Relaxed structures: Pnma CaSnO3(010) on I-42d ZnGeP2(100)

2 cells of CaSnO3(010) on 1 of ZnGeP2(100), with [100] along [010]; the film is strained by −3.1% and −4.4% in the plane and +3.3% along its normal. The learned potential PET-MAD placed the film on the substrate, for up to three pairs of terminations. DFT then relaxed up to 6 Å on each side of the interface, with the rest of the substrate held and the rest of the film rigid, and the same atoms of each slab alone.

The interface (20 Ca, 18 Ge, 60 O, 36 P, 20 Sn and 18 Zn atoms), relaxed in r2SCAN+rVV10:
172
Lattice="5.4322 0 0 0 10.6814 0 0 0 57.6" pbc="T T F"
Ge 4.985 7.399 6.574
Zn 5.431 2.688 7.945
P 1.627 1.213 8.125
P 3.853 4.242 8.296
P 4.692 8.706 8.429
P 0.866 7.118 8.507
Zn 0.168 0.053 9.603
Ge 2.648 2.667 9.628
Zn 2.79 7.998 9.707
Ge 5.326 5.349 9.768
P 4.062 1.312 10.968
P 1.331 4.012 11.034
P 1.41 9.368 11.082
P 4.026 6.644 11.173
Ge 2.75 0.024 12.408
Zn 5.408 2.644 12.383
Ge 0.008 8.024 12.411
Zn 2.656 5.292 12.459
P 1.381 1.335 13.777
P 4.074 4.005 13.8
P 1.335 6.676 13.777
P 4.074 9.346 13.754
Zn 0 0 15.135
Ge 2.716 2.67 15.135
Ge 0 5.341 15.135
Zn 2.716 8.011 15.135
P 4.051 1.335 16.493
P 1.358 4.005 16.47
P 4.097 6.676 16.493
P 1.358 9.346 16.516
Ge 2.716 0 17.851
Zn 0 2.67 17.851
Zn 2.716 5.341 17.851
Ge 0 8.011 17.851
P 1.381 1.335 19.209
P 4.074 4.005 19.232
P 1.335 6.676 19.209
P 4.074 9.346 19.186
Zn 0 0 20.567
Ge 2.716 2.67 20.567
Ge 0 5.341 20.567
Zn 2.716 8.011 20.567
P 4.051 1.335 21.925
P 1.358 4.005 21.902
P 4.097 6.676 21.925
P 1.358 9.346 21.948
Ge 2.716 0 23.283
Zn 0 2.67 23.283
Zn 2.716 5.341 23.283
Ge 0 8.011 23.283
P 1.381 1.335 24.641
P 1.335 6.676 24.641
P 4.074 9.346 24.618
P 4.074 4.005 24.664
Zn 5.401 0.033 25.966
Ge 2.73 2.66 26.019
Ge 5.431 5.337 25.995
Zn 2.745 7.981 26.012
P 1.359 4.02 27.335
P 1.378 9.409 27.284
P 4.046 1.298 27.38
P 4.116 6.634 27.411
Ge 0.008 8.145 28.603
Zn 5.422 2.697 28.694
Ge 2.635 0.008 28.763
Zn 2.645 5.328 28.816
P 3.9 9.119 30.001
P 1.522 1.542 30.09
P 3.974 3.794 30.134
P 1.363 6.936 30.099
Zn 5.202 0.226 30.76
Ge 5.129 5.57 30.854
O 0.818 4.87 32.173
O 3.828 5.726 32.327
O 0.904 10.059 32.338
O 3.78 0.298 32.394
Sn 1.917 1.103 32.687
Sn 1.94 6.553 32.725
Sn 4.513 3.705 32.763
Sn 4.595 9.179 32.869
O 0.325 2.226 33.257
O 0.314 7.576 33.302
O 3.022 8.113 33.347
O 2.938 2.727 33.353
O 2.084 5.892 34.701
O 2.07 0.586 34.762
Ca 4.322 1.222 34.76
Ca 1.567 3.672 34.827
O 4.763 4.301 34.753
Ca 4.353 6.527 34.769
Ca 1.6 9.069 34.82
O 4.788 9.694 34.843
O 0.224 2.117 36.381
O 2.937 2.763 36.398
O 0.239 7.459 36.374
O 2.956 8.088 36.368
Sn 1.898 1.095 36.798
Sn 4.604 3.77 36.807
Sn 1.903 6.442 36.787
Sn 4.612 9.114 36.826
O 0.855 4.783 37.21
O 3.568 5.433 37.232
O 3.549 0.074 37.275
O 0.85 10.126 37.255
Ca 4.903 1.019 38.831
O 1.734 1.621 38.832
O 4.446 3.252 38.832
Ca 2.183 3.848 38.833
Ca 4.903 6.359 38.831
O 1.734 6.961 38.832
O 4.446 8.593 38.832
Ca 2.183 9.189 38.833
O 3.566 0.084 40.427
O 0.85 4.791 40.424
O 3.566 5.425 40.427
O 0.85 10.132 40.424
Sn 1.902 1.103 40.869
Sn 4.618 3.773 40.869
Sn 1.902 6.443 40.869
Sn 4.618 9.114 40.869
O 0.238 2.121 41.31
O 2.954 2.755 41.313
O 0.238 7.462 41.31
O 2.954 8.096 41.313
O 2.071 0.584 42.905
Ca 4.334 1.185 42.904
Ca 1.619 3.698 42.905
O 4.791 4.292 42.905
O 2.071 5.925 42.905
Ca 4.334 6.526 42.904
Ca 1.619 9.038 42.905
O 4.791 9.633 42.905
O 0.239 2.121 44.497
O 2.954 2.753 44.495
O 0.239 7.461 44.497
O 2.954 8.093 44.495
Sn 1.902 1.102 44.942
Sn 4.617 3.771 44.942
Sn 1.902 6.443 44.942
Sn 4.617 9.112 44.942
O 3.566 0.084 45.384
O 0.849 4.792 45.386
O 3.566 5.424 45.384
O 0.849 10.132 45.386
Ca 4.901 1.036 46.972
O 1.737 1.606 46.968
O 4.453 3.27 46.968
Ca 2.185 3.84 46.975
Ca 4.901 6.376 46.972
O 1.737 6.946 46.968
O 4.453 8.61 46.968
Ca 2.185 9.18 46.975
O 3.611 0.127 48.613
O 0.893 4.747 48.612
O 3.611 5.468 48.613
O 0.893 10.088 48.612
Sn 1.898 1.119 49.001
Sn 4.615 3.754 49.003
Sn 1.898 6.46 49.001
Sn 4.615 9.095 49.003
O 0.166 2.048 49.364
O 2.881 2.828 49.364
O 0.166 7.388 49.364
O 2.881 8.168 49.364
Ca 4.333 1.001 50.905
Ca 1.618 3.872 50.909
Ca 4.333 6.341 50.905
Ca 1.618 9.212 50.909
O 2.062 0.731 51.032
O 4.778 4.145 51.032
O 2.062 6.072 51.032
O 4.778 9.486 51.032

The strained slab of Pnma CaSnO3(010) alone (20 Ca, 60 O and 20 Sn atoms), relaxed in r2SCAN+rVV10:
100
Lattice="5.4322 0 0 0 10.6814 0 0 0 32" pbc="T T F"
O 3.632 0.181 6.639
O 0.915 4.691 6.639
O 3.632 5.522 6.639
O 0.915 10.032 6.639
Sn 1.885 1 7.132
Sn 4.601 3.872 7.132
Sn 1.885 6.34 7.132
Sn 4.6 9.213 7.132
O 0.326 2.203 7.491
O 3.043 2.668 7.491
O 0.326 7.544 7.491
O 3.042 8.009 7.491
Ca 4.35 1.226 9.049
Ca 1.634 3.647 9.048
Ca 4.35 6.566 9.049
Ca 1.634 8.988 9.049
O 2.083 0.555 9.127
O 4.8 4.317 9.127
O 2.083 5.896 9.127
O 4.8 9.658 9.127
O 0.26 2.128 10.671
O 2.976 2.744 10.669
O 0.26 7.469 10.671
O 2.976 8.085 10.669
Sn 1.916 1.099 11.146
Sn 4.631 3.773 11.147
Sn 1.916 6.44 11.146
Sn 4.631 9.114 11.147
O 3.568 0.074 11.603
O 0.851 4.8 11.604
O 3.568 5.415 11.603
O 0.851 10.14 11.604
Ca 4.916 1.02 13.17
O 1.747 1.622 13.171
O 4.458 3.254 13.171
Ca 2.196 3.849 13.172
Ca 4.916 6.361 13.17
O 1.747 6.963 13.171
O 4.458 8.594 13.171
Ca 2.196 9.19 13.172
O 3.579 0.085 14.765
O 0.863 4.792 14.763
O 3.579 5.426 14.765
O 0.863 10.133 14.763
Sn 1.915 1.104 15.207
Sn 4.631 3.774 15.207
Sn 1.915 6.445 15.207
Sn 4.631 9.115 15.207
O 0.251 2.122 15.649
O 0.251 7.463 15.649
O 2.966 2.756 15.652
O 2.966 8.097 15.652
O 2.083 0.585 17.244
Ca 4.346 1.186 17.243
Ca 1.632 3.699 17.244
O 4.804 4.293 17.244
O 2.083 5.926 17.244
Ca 4.346 6.527 17.243
Ca 1.632 9.04 17.244
O 4.804 9.634 17.244
O 0.252 2.122 18.836
O 2.967 2.754 18.834
O 0.252 7.463 18.836
O 2.967 8.095 18.834
Sn 1.915 1.103 19.28
Sn 4.63 3.773 19.281
Sn 1.915 6.444 19.28
Sn 4.63 9.113 19.281
O 3.578 0.085 19.722
O 0.862 4.793 19.725
O 3.578 5.425 19.722
O 0.862 10.133 19.725
Ca 4.914 1.037 21.311
O 1.749 1.607 21.307
O 4.465 3.271 21.306
Ca 2.198 3.841 21.313
Ca 4.914 6.378 21.311
O 1.749 6.948 21.307
O 4.465 8.612 21.306
Ca 2.198 9.181 21.313
O 3.623 0.128 22.951
O 0.906 4.748 22.951
O 3.623 5.469 22.951
O 0.906 10.089 22.951
Sn 1.911 1.121 23.34
Sn 4.628 3.755 23.342
Sn 1.911 6.462 23.34
Sn 4.628 9.096 23.342
O 0.178 2.049 23.703
O 2.894 2.829 23.702
O 0.178 7.389 23.703
O 2.894 8.169 23.702
Ca 4.346 1.002 25.244
Ca 1.63 3.873 25.248
Ca 4.346 6.343 25.244
Ca 1.63 9.213 25.248
O 2.075 0.732 25.371
O 4.791 4.146 25.371
O 2.075 6.073 25.371
O 4.791 9.487 25.371

The interface (20 Ca, 18 Ge, 60 O, 36 P, 20 Sn and 18 Zn atoms), relaxed in r2SCAN+rVV10:
172
Lattice="5.4322 0 0 0 10.6814 0 0 0 60.48" pbc="T T F"
Ge 4.985 7.399 7.748
Zn 5.431 2.688 9.119
P 1.627 1.213 9.299
P 3.853 4.242 9.469
P 4.692 8.706 9.603
P 0.866 7.118 9.68
Zn 0.168 0.053 10.776
Ge 2.648 2.667 10.801
Ge 5.326 5.349 10.942
Zn 2.79 7.998 10.88
P 4.062 1.312 12.142
P 1.331 4.012 12.207
P 4.026 6.644 12.347
P 1.41 9.368 12.256
Ge 2.75 0.024 13.582
Zn 5.408 2.644 13.556
Zn 2.656 5.292 13.633
Ge 0.008 8.024 13.585
P 4.074 9.346 14.928
P 1.381 1.335 14.95
P 4.074 4.005 14.973
P 1.335 6.676 14.95
Zn 0 0 16.308
Ge 2.716 2.67 16.308
Ge 0 5.341 16.308
Zn 2.716 8.011 16.308
P 1.358 4.005 17.644
P 4.051 1.335 17.666
P 4.097 6.676 17.666
P 1.358 9.346 17.689
Ge 2.716 0 19.024
Zn 0 2.67 19.024
Zn 2.716 5.341 19.024
Ge 0 8.011 19.024
P 1.381 1.335 20.383
P 4.074 4.005 20.405
P 1.335 6.676 20.383
P 4.074 9.346 20.36
Zn 0 0 21.741
Ge 2.716 2.67 21.741
Ge 0 5.341 21.741
Zn 2.716 8.011 21.741
P 4.051 1.335 23.099
P 1.358 4.005 23.076
P 4.097 6.676 23.099
P 1.358 9.346 23.122
Ge 2.716 0 24.457
Zn 0 2.67 24.457
Zn 2.716 5.341 24.457
Ge 0 8.011 24.457
P 1.381 1.335 25.815
P 4.074 4.005 25.838
P 1.335 6.676 25.815
P 4.074 9.346 25.792
Zn 5.402 0.028 27.155
Ge 2.727 2.664 27.196
Ge 0.005 5.332 27.175
Zn 2.736 7.99 27.16
P 1.36 4.012 28.535
P 4.098 6.66 28.539
P 1.366 9.367 28.46
P 4.042 1.312 28.56
Ge 5.428 8.095 29.789
Ge 2.617 0.003 29.897
Zn 5.424 2.681 29.909
Zn 2.712 5.351 29.944
P 3.925 9.178 31.181
P 1.551 1.488 31.31
P 1.349 6.897 31.322
P 3.916 3.792 31.391
Zn 5.253 0.216 32.008
Ge 5.14 5.505 31.985
O 4.78 5.789 33.761
O 4.708 0.291 33.936
Ca 5.175 8.628 33.93
Ca 2.423 0.656 33.982
Ca 5.179 3.237 34.005
Ca 2.423 6.094 34
O 1.844 3.971 34.062
O 1.898 9.198 34.06
O 1.098 1.716 35.541
O 3.816 7.706 35.505
O 3.805 2.384 35.566
O 1.113 7.03 35.593
Sn 4.859 0.714 36.002
Sn 2.119 3.412 35.974
Sn 2.128 8.737 36.001
Sn 4.865 6.103 36.072
O 3.19 5.089 36.386
O 0.429 4.417 36.479
O 0.467 9.757 36.515
O 3.198 10.389 36.461
Ca 1.848 0.666 38.023
O 5.022 1.258 38.039
O 2.295 2.913 38.021
Ca 4.553 3.464 38.045
Ca 1.854 5.986 38.031
O 2.32 8.21 38.033
O 5.027 6.628 38.057
Ca 4.545 8.857 38.064
O 0.471 4.43 39.622
O 3.187 5.064 39.624
O 0.471 9.771 39.622
O 3.187 10.405 39.624
Sn 4.851 0.742 40.066
Sn 2.135 3.412 40.066
Sn 4.851 6.083 40.066
Sn 2.135 8.753 40.066
O 1.083 1.76 40.507
O 3.8 2.394 40.51
O 1.083 7.101 40.507
O 3.8 7.735 40.51
O 4.683 0.223 42.102
Ca 2.42 0.824 42.101
Ca 5.134 3.337 42.102
O 1.962 3.931 42.102
O 4.683 5.564 42.102
Ca 2.42 6.165 42.101
Ca 5.134 8.678 42.102
O 1.962 9.272 42.102
O 1.082 1.76 43.694
O 3.799 2.392 43.693
O 1.082 7.101 43.694
O 3.799 7.733 43.693
Sn 4.851 0.741 44.139
Sn 2.136 3.411 44.139
Sn 4.851 6.082 44.139
Sn 2.136 8.751 44.139
O 0.472 4.431 44.583
O 3.188 5.064 44.581
O 0.472 9.771 44.583
O 3.188 10.404 44.581
Ca 1.85 0.658 46.174
O 5.019 1.26 46.175
O 2.308 2.892 46.175
Ca 4.57 3.487 46.176
Ca 1.85 5.999 46.174
O 5.019 6.601 46.175
O 2.308 8.232 46.175
Ca 4.57 8.828 46.176
O 0.471 4.43 47.767
O 3.187 5.064 47.77
O 0.471 9.771 47.767
O 3.187 10.405 47.77
Sn 4.849 0.741 48.206
Sn 2.134 3.412 48.207
Sn 4.849 6.081 48.206
Sn 2.134 8.753 48.207
O 1.081 1.762 48.671
O 3.798 2.393 48.67
O 1.081 7.102 48.671
O 3.798 7.733 48.67
O 4.683 0.201 50.228
O 1.966 3.951 50.228
O 4.683 5.541 50.228
O 1.966 9.292 50.228
Ca 2.415 0.857 50.295
Ca 5.131 3.295 50.297
Ca 2.415 6.198 50.295
Ca 5.131 8.636 50.297
O 1.016 1.832 51.859
O 3.73 2.315 51.856
O 1.016 7.173 51.859
O 3.73 7.655 51.856
Sn 4.88 0.641 52.228
Sn 2.165 3.508 52.227
Sn 4.88 5.982 52.228
Sn 2.165 8.849 52.227
O 0.41 4.32 52.718
O 3.129 5.168 52.727
O 0.41 9.661 52.718
O 3.129 10.508 52.727

The strained slab of Pnma CaSnO3(010) alone (20 Ca, 60 O and 20 Sn atoms), relaxed in r2SCAN+rVV10:
100
Lattice="5.4322 0 0 0 10.6814 0 0 0 32" pbc="T T F"
O 4.693 0.381 6.628
O 1.977 3.768 6.628
O 4.689 5.68 6.626
O 1.973 9.15 6.626
Ca 2.43 0.655 6.761
Ca 5.146 3.493 6.76
Ca 2.43 5.963 6.761
Ca 5.146 8.867 6.76
O 1.165 1.683 8.309
O 3.881 2.465 8.308
O 1.155 7.034 8.275
O 3.871 7.796 8.274
Sn 4.863 6.097 8.646
Sn 2.147 8.733 8.646
Sn 4.863 0.758 8.659
Sn 2.147 3.39 8.659
O 0.443 4.391 9.049
O 3.153 5.104 9.044
O 0.437 9.725 9.043
O 3.159 10.439 9.049
Ca 1.857 0.668 10.683
O 5.026 1.241 10.693
O 2.311 2.907 10.693
Ca 4.573 3.48 10.683
Ca 1.855 6.01 10.684
O 5.025 6.583 10.685
O 2.31 8.247 10.685
Ca 4.571 8.82 10.683
O 0.477 4.428 12.271
O 3.194 5.061 12.273
O 0.477 9.768 12.271
O 3.194 10.402 12.273
Sn 4.858 0.739 12.715
Sn 2.141 3.41 12.715
Sn 4.858 6.08 12.715
Sn 2.141 8.75 12.715
O 1.09 1.758 13.157
O 3.806 2.392 13.159
O 1.09 7.098 13.157
O 3.806 7.732 13.159
O 4.689 0.221 14.751
Ca 2.426 0.822 14.751
Ca 5.141 3.334 14.752
O 1.968 3.928 14.752
O 4.689 5.561 14.751
Ca 2.426 6.162 14.751
Ca 5.141 8.675 14.752
O 1.968 9.269 14.752
O 1.089 1.757 16.344
O 3.806 2.389 16.342
O 1.089 7.098 16.344
O 3.806 7.73 16.342
Sn 4.858 0.739 16.788
Sn 2.143 3.408 16.788
Sn 4.858 6.079 16.788
Sn 2.143 8.749 16.788
O 0.479 4.428 17.233
O 3.194 5.061 17.23
O 0.479 9.769 17.233
O 3.194 10.402 17.23
Ca 1.857 0.655 18.824
O 5.025 1.257 18.825
O 2.314 2.889 18.825
Ca 4.576 3.485 18.826
Ca 1.857 5.996 18.824
O 5.025 6.598 18.825
O 2.314 8.23 18.825
Ca 4.576 8.825 18.826
O 0.477 4.428 20.417
O 3.194 5.061 20.419
O 0.477 9.768 20.417
O 3.194 10.402 20.419
Sn 4.856 0.738 20.856
Sn 2.14 3.409 20.856
Sn 4.856 6.079 20.856
Sn 2.14 8.75 20.856
O 1.087 1.759 21.32
O 3.804 2.39 21.319
O 1.087 7.1 21.32
O 3.804 7.731 21.319
O 4.69 0.198 22.877
Ca 2.422 0.855 22.945
Ca 5.138 3.292 22.947
O 1.973 3.949 22.877
O 4.69 5.539 22.877
Ca 2.422 6.195 22.945
Ca 5.138 8.633 22.947
O 1.973 9.29 22.877
O 1.023 1.829 24.509
O 3.736 2.312 24.505
O 1.023 7.17 24.509
O 3.736 7.653 24.505
Sn 4.887 0.638 24.878
Sn 2.172 3.506 24.877
Sn 4.887 5.979 24.878
Sn 2.172 8.846 24.877
O 0.416 4.317 25.367
O 3.135 5.165 25.377
O 0.416 9.658 25.367
O 3.135 10.506 25.377

The interface (20 Ca, 18 Ge, 60 O, 36 P, 20 Sn and 18 Zn atoms), relaxed in r2SCAN+rVV10:
172
Lattice="5.4322 0 0 0 10.6814 0 0 0 57.6" pbc="T T F"
P 0.943 2.16 6.592
P 4.784 3.75 6.684
Ge 2.767 2.897 8.005
Zn 0.286 0.52 8.12
Ge 0.439 5.463 8.053
Zn 2.168 7.295 8.314
P 1.314 9.345 9.233
P 3.925 1.32 9.311
P 4.154 6.573 9.292
P 1.47 4.04 9.562
Ge 5.351 8.049 10.635
Zn 5.408 2.621 10.681
Ge 2.682 10.638 10.683
Zn 2.788 5.4 10.832
P 4.054 9.352 12.034
P 1.363 1.303 12.062
P 4.106 3.991 12.107
P 1.297 6.748 12.055
Zn 0 0 13.421
Ge 2.716 2.67 13.421
Ge 0 5.341 13.421
Zn 2.716 8.011 13.421
P 4.051 1.335 14.779
P 1.358 4.005 14.756
P 4.097 6.676 14.779
P 1.358 9.346 14.802
Ge 2.716 0 16.137
Zn 0 2.67 16.137
Zn 2.716 5.341 16.137
Ge 0 8.011 16.137
P 1.381 1.335 17.495
P 4.074 4.005 17.518
P 1.335 6.676 17.495
P 4.074 9.346 17.472
Zn 0 0 18.853
Ge 2.716 2.67 18.853
Ge 0 5.341 18.853
Zn 2.716 8.011 18.853
P 4.051 1.335 20.211
P 1.358 4.005 20.188
P 4.097 6.676 20.211
P 1.358 9.346 20.234
Ge 2.716 0 21.569
Zn 0 2.67 21.569
Zn 2.716 5.341 21.569
Ge 0 8.011 21.569
P 1.381 1.335 22.927
P 4.074 4.005 22.95
P 1.335 6.676 22.927
P 4.074 9.346 22.904
Zn 0 0 24.285
Ge 2.716 2.67 24.285
Ge 0 5.341 24.285
Zn 2.716 8.011 24.285
P 4.04 1.28 25.638
P 1.354 4.026 25.613
P 4.148 6.706 25.66
P 1.351 9.332 25.669
Zn 5.42 2.649 26.926
Zn 2.671 5.418 26.962
Ge 2.733 10.584 27.032
Ge 0.088 7.993 27.067
P 4.033 4.032 28.206
P 1.414 1.347 28.26
P 4.043 9.141 28.45
P 1.423 6.706 28.524
Zn 5.081 0.329 29.238
Ge 2.691 2.761 29.6
Ge 5.121 5.549 29.585
Zn 3.351 7.325 30.096
P 3.963 1.423 30.859
P 1.288 4.495 30.989
O 3.289 7.667 32.099
Ca 1.095 1.55 32.217
O 0.509 3.903 32.309
Ca 3.786 4.676 32.372
Ca 0.998 7.449 32.373
O 0.626 9.69 32.371
Ca 3.727 9.86 32.465
O 2.863 2.786 32.786
O 2.364 5.635 33.849
O 5.113 6.181 33.778
O 2.513 0.267 34.079
O 5.223 1.095 34.108
Sn 3.473 7.213 34.355
Sn 0.757 10.023 34.386
Sn 3.439 2.028 34.5
Sn 0.797 4.599 34.513
O 1.776 8.252 34.656
O 4.509 8.908 34.7
O 4.563 3.662 34.973
O 1.886 3.104 35.252
O 3.659 6.835 36.399
Ca 0.482 7.48 36.433
Ca 3.215 9.858 36.392
O 0.919 10.365 36.439
O 3.657 1.382 36.505
Ca 0.464 1.963 36.495
Ca 3.196 4.583 36.545
O 0.94 5.296 36.488
O 1.819 2.975 38.054
O 4.536 3.608 38.056
O 1.819 8.316 38.054
O 4.536 8.949 38.056
Sn 3.484 1.957 38.498
Sn 0.768 4.627 38.498
Sn 3.484 7.298 38.498
Sn 0.768 9.968 38.498
O 2.432 0.305 38.94
O 5.148 0.939 38.942
O 2.432 5.645 38.94
O 5.148 6.28 38.942
Ca 1.051 1.881 40.534
O 3.311 2.476 40.534
O 0.599 4.109 40.534
Ca 3.768 4.71 40.533
Ca 1.051 7.222 40.534
O 3.311 7.816 40.534
O 0.599 9.449 40.534
Ca 3.768 10.05 40.533
O 2.431 0.304 42.127
O 5.148 0.936 42.125
O 2.431 5.645 42.127
O 5.148 6.277 42.125
Sn 3.485 1.955 42.571
Sn 0.768 4.627 42.571
Sn 3.485 7.296 42.571
Sn 0.768 9.967 42.571
O 1.821 2.975 43.016
O 4.536 3.608 43.013
O 1.821 8.316 43.016
O 4.536 8.949 43.013
O 3.656 1.436 44.608
Ca 0.486 2.032 44.609
Ca 3.199 4.543 44.607
O 0.935 5.145 44.608
O 3.656 6.777 44.608
Ca 0.486 7.373 44.609
Ca 3.199 9.884 44.607
O 0.935 10.486 44.608
O 1.819 2.975 46.2
O 4.536 3.608 46.202
O 1.819 8.316 46.2
O 4.536 8.949 46.202
Sn 3.483 1.957 46.639
Sn 0.766 4.626 46.639
Sn 3.483 7.298 46.639
Sn 0.766 9.966 46.639
O 2.429 0.306 47.103
O 5.146 0.937 47.102
O 2.429 5.647 47.103
O 5.146 6.278 47.102
Ca 1.048 1.84 48.729
O 3.315 2.496 48.66
O 0.6 4.086 48.66
Ca 3.764 4.742 48.728
Ca 1.048 7.18 48.729
O 3.315 7.837 48.66
O 0.6 9.427 48.66
Ca 3.764 10.083 48.728
O 2.365 0.377 50.292
O 5.079 0.859 50.288
O 2.365 5.717 50.292
O 5.079 6.2 50.288
Sn 3.514 2.053 50.66
Sn 0.797 4.527 50.661
Sn 3.514 7.394 50.66
Sn 0.797 9.867 50.661
O 1.758 2.865 51.15
O 4.478 3.712 51.16
O 1.758 8.205 51.15
O 4.478 9.053 51.16
